Relaxed structures from a DFT study of the aqueous cleavage of the Ga-O bond of Ga(OH)2(H2O)-OGa(OH)2(H2O) (a cluster model of Ga2O3) by F⁻; 3 further explicit waters

They can include metastable forms and fragments. Learned potentials proposed many of the starting structures.

The reactants' complex (1 F, 2 Ga, 14 H and 10 O atoms, charge -1, singlet), relaxed in B3LYP-D4 in a continuum of water:
27
pbc="F F F"
O 2.54 -0.381 -0.773
Ga 1.579 1.184 -0.548
O 2.729 2.555 -0.094
O 0.509 1.445 -2.039
O 0.321 0.948 0.893
Ga -1.553 0.967 0.631
O -2.313 1.122 2.285
O -1.921 2.138 -0.739
O -1.954 -0.75 -0.136
F -0.762 -2.551 1.028
O 0.978 -2.594 -1.037
O -0.745 -0.947 -2.449
O 0.854 -1.115 2.448
H 3.287 -0.441 -0.16
H 2.245 3.374 0.089
H 0.491 -1.005 3.339
H -0.324 1.88 -1.758
H -3.28 1.147 2.239
H -2.027 3.048 -0.421
H -1.493 -1.53 0.383
H -1.583 -0.816 -1.079
H 0.384 -2.633 -0.251
H 1.583 -1.828 -0.868
H -0.108 -1.612 -2.088
H -0.248 -0.088 -2.401
H 0.225 -1.733 1.977
H 0.585 0.216 1.531

The products' complex (1 F, 2 Ga, 14 H and 10 O atoms, charge -1, singlet), relaxed in B3LYP-D4 in a continuum of water:
27
pbc="F F F"
O 2.074 -1.877 -1.31
Ga 2.026 -0.345 -0.268
O 3.613 0.176 0.519
O 1.027 -0.835 1.325
O 1.158 0.913 -1.292
Ga -1.284 1.874 1.272
O -0.252 2.857 0.092
O -2.249 0.49 0.487
O -0.12 1.128 2.521
F -2.487 2.974 2.117
O -1.308 0.108 -2.111
O -1.221 -2.026 0.777
O -0.537 -2.546 -1.854
H 2.612 -2.576 -0.909
H 4.17 0.666 -0.103
H 0.199 -1.388 1.123
H 0.659 -0.034 1.845
H -0.792 3.292 -0.585
H -3.204 0.59 0.622
H 0.493 1.786 2.881
H 0.77 1.65 -0.765
H -1.762 0.243 -1.247
H -0.379 0.397 -1.909
H -1.691 -1.158 0.683
H -1.06 -2.324 -0.152
H -0.881 -1.644 -2.066
H 0.427 -2.388 -1.693

An intermediate (1 F, 2 Ga, 14 H and 10 O atoms, charge -1, singlet), relaxed in B3LYP-D4 in a continuum of water:
27
pbc="F F F"
O -1.292 -2.829 -0.51
Ga -1.588 -1.238 0.402
O -3.269 -0.873 1.055
O -0.407 -1.093 1.817
O -1.146 0.097 -0.92
Ga 0.309 -0.119 -2.112
O 0.994 -1.802 -1.804
O 1.452 1.3 -1.831
O 2.436 1.239 0.722
F -0.391 -0.008 -3.801
O 2.163 -1.55 0.709
O -1.309 2.513 0.166
O 0.079 1.478 2.245
H -2.004 -3.023 -1.138
H -3.932 -0.86 0.35
H 0.496 -1.345 1.517
H -0.009 1.719 3.178
H 0.254 -2.361 -1.473
H 2.157 1.342 -2.494
H 1.661 1.425 1.295
H 2.093 1.319 -0.204
H 1.819 -1.681 -0.208
H 2.359 -0.585 0.748
H -0.81 2.264 0.986
H -1.235 1.033 -0.57
H -0.734 3.139 -0.301
H -0.147 0.501 2.175
